Relaxed structures: F-43m NdPdBi(110) on F-43m ZnSe(110)

2 cells of NdPdBi(110) on 3 of ZnSe(110), with [001] along [1-1-2]; the film is strained by +1.7% and +1.7% in the plane and −1.5% along its normal. The learned potential PET-MAD placed the film on the substrate, for up to three pairs of terminations. DFT then relaxed up to 6 Å on each side of the interface, with the rest of the substrate held and the rest of the film rigid, and the same atoms of each slab alone.

The interface (20 Bi, 20 Nd, 20 Pd, 30 Se and 30 Zn atoms), relaxed in r2SCAN+rVV10:
120
Lattice="3.9914 5.6447 0 -7.9828 5.6447 0 0 0 56" pbc="T T F"
Se -3.995 4.356 6.923
Se -0.003 4.356 6.923
Se -3.995 10.001 6.923
Zn -2 3.236 7.556
Zn 1.991 3.236 7.556
Zn -2 8.88 7.556
Zn -3.991 5.633 8.992
Zn 0.001 5.633 8.992
Zn -3.991 11.277 8.992
Se -5.988 7.052 9.093
Se -1.996 7.052 9.093
Se 1.995 7.052 9.093
Se -3.991 4.252 11.048
Se 0 4.252 11.048
Se -3.991 9.897 11.048
Zn -1.994 2.833 11.091
Zn 1.997 2.833 11.091
Zn -1.994 8.478 11.091
Zn 0 0 13.061
Se -1.996 1.411 13.061
Zn -3.991 5.645 13.061
Zn 0 5.645 13.061
Se -5.987 7.056 13.061
Se -1.996 7.056 13.061
Zn -1.996 2.822 15.057
Zn 1.996 2.822 15.057
Se -3.991 4.234 15.057
Se 0 4.234 15.057
Zn -1.996 8.467 15.057
Se -3.991 9.878 15.057
Zn 0 0 17.053
Se -1.996 1.411 17.053
Zn -3.991 5.645 17.053
Zn 0 5.645 17.053
Se -5.987 7.056 17.053
Se -1.996 7.056 17.053
Zn -1.996 2.822 19.048
Zn 1.996 2.822 19.048
Se -3.991 4.234 19.048
Se 0 4.234 19.048
Zn -1.996 8.467 19.048
Se -3.991 9.878 19.048
Zn -4.038 5.6 21.036
Se -2.049 7.015 21.042
Se -5.994 7.072 21.024
Se -1.942 1.452 21.055
Zn 0.023 5.702 21.053
Zn -3.977 11.278 21.059
Zn 1.926 2.996 22.898
Se -4.064 3.972 22.899
Zn -1.817 2.895 23.035
Zn -2.158 8.31 23.126
Se -4.004 9.906 23.09
Se 0.056 4.487 23.175
Zn -4.15 5.805 24.335
Se -6.066 7.077 24.759
Zn 3.916 5.687 25.11
Se -2.196 6.808 25.124
Se -1.767 1.825 25.157
Zn 0.367 5.861 25.358
Nd -2.106 4.429 27.376
Bi -4.127 10.111 27.54
Pd 0.815 4.592 27.648
Pd -3.104 7.274 27.606
Nd -6.04 7.435 27.591
Bi -0.194 7.375 27.756
Bi -0.125 3.104 29.903
Pd -3.032 3.165 29.942
Bi -4.072 5.897 29.855
Nd 1.925 5.945 29.917
Pd -7.064 5.961 29.916
Nd -2.116 8.788 29.943
Nd -2.076 4.545 32.282
Pd 0.91 4.53 32.284
Bi -0.096 7.347 32.282
Nd -6.067 7.367 32.282
Pd -3.081 7.353 32.284
Bi -4.087 10.169 32.282
Bi -0.096 3.114 34.65
Bi -4.087 5.936 34.65
Nd 1.915 5.956 34.649
Nd -2.076 8.779 34.649
Pd -3.081 3.119 34.651
Pd -7.073 5.942 34.651
Nd -2.076 4.545 37.016
Pd 0.91 4.53 37.019
Bi -0.096 7.347 37.017
Nd -6.067 7.367 37.016
Pd -3.081 7.353 37.019
Bi -4.087 10.169 37.017
Pd -3.081 3.119 39.386
Bi -0.096 3.114 39.384
Pd -7.073 5.942 39.386
Bi -4.087 5.936 39.384
Nd 1.915 5.956 39.383
Nd -2.076 8.779 39.383
Nd -2.076 4.545 41.75
Pd 0.91 4.53 41.753
Bi -0.096 7.347 41.751
Nd -6.067 7.367 41.75
Pd -3.081 7.353 41.753
Bi -4.087 10.169 41.751
Pd -3.081 3.119 44.12
Bi -0.096 3.114 44.118
Pd -7.073 5.942 44.12
Bi -4.087 5.936 44.118
Nd 1.915 5.956 44.117
Nd -2.076 8.779 44.117
Pd 0.915 4.536 46.529
Bi -0.113 7.321 46.514
Pd -3.077 7.359 46.529
Bi -4.104 10.144 46.514
Nd -2.079 4.538 46.574
Nd -6.071 7.361 46.574
Pd -3.063 3.128 48.72
Pd -7.054 5.95 48.72
Nd 1.928 5.972 48.884
Nd -2.064 8.794 48.884
Bi -0.08 3.124 48.984
Bi -4.071 5.947 48.984

The strained slab of F-43m NdPdBi(110) alone (20 Bi, 20 Nd and 20 Pd atoms), relaxed in r2SCAN+rVV10:
60
Lattice="3.9914 5.6447 0 -7.9828 5.6447 0 0 0 35.84" pbc="T T F"
Bi -0.093 7.473 7.152
Bi -4.084 10.295 7.152
Nd -2.072 4.675 7.335
Nd -6.063 7.497 7.335
Pd 0.893 4.631 7.473
Pd -3.099 7.454 7.473
Bi -0.129 3.19 9.64
Pd -3.07 3.265 9.621
Bi -4.12 6.012 9.64
Pd -7.061 6.088 9.621
Nd 1.901 6.061 9.611
Nd -2.091 8.884 9.611
Pd 0.898 4.638 12.004
Nd -2.088 4.653 12.001
Nd -6.08 7.475 12.001
Pd -3.093 7.461 12.004
Bi -0.108 7.455 12.002
Bi -4.1 10.277 12.002
Pd -3.093 3.227 14.371
Bi -0.108 3.221 14.369
Pd -7.085 6.049 14.371
Bi -4.1 6.044 14.369
Nd 1.903 6.064 14.368
Nd -2.088 8.886 14.368
Pd 0.898 4.638 16.738
Nd -2.088 4.653 16.735
Nd -6.08 7.475 16.735
Pd -3.093 7.461 16.738
Bi -0.108 7.455 16.736
Bi -4.1 10.277 16.736
Pd -3.093 3.227 19.105
Bi -0.108 3.221 19.104
Pd -7.085 6.049 19.105
Bi -4.1 6.044 19.104
Nd 1.903 6.064 19.103
Nd -2.088 8.886 19.103
Pd 0.898 4.638 21.473
Nd -2.088 4.653 21.47
Nd -6.08 7.475 21.47
Pd -3.093 7.461 21.473
Bi -0.108 7.455 21.471
Bi -4.1 10.277 21.471
Pd -3.093 3.227 23.84
Bi -0.108 3.221 23.838
Pd -7.085 6.049 23.84
Bi -4.1 6.044 23.838
Nd 1.903 6.064 23.837
Nd -2.088 8.886 23.837
Pd 0.903 4.644 26.249
Bi -0.125 7.429 26.233
Pd -3.089 7.466 26.249
Bi -4.117 10.252 26.233
Nd -2.091 4.646 26.293
Nd -6.083 7.468 26.293
Pd -3.075 3.236 28.439
Pd -7.066 6.058 28.439
Nd 1.916 6.079 28.604
Nd -2.076 8.902 28.604
Bi -0.092 3.232 28.704
Bi -4.084 6.054 28.704
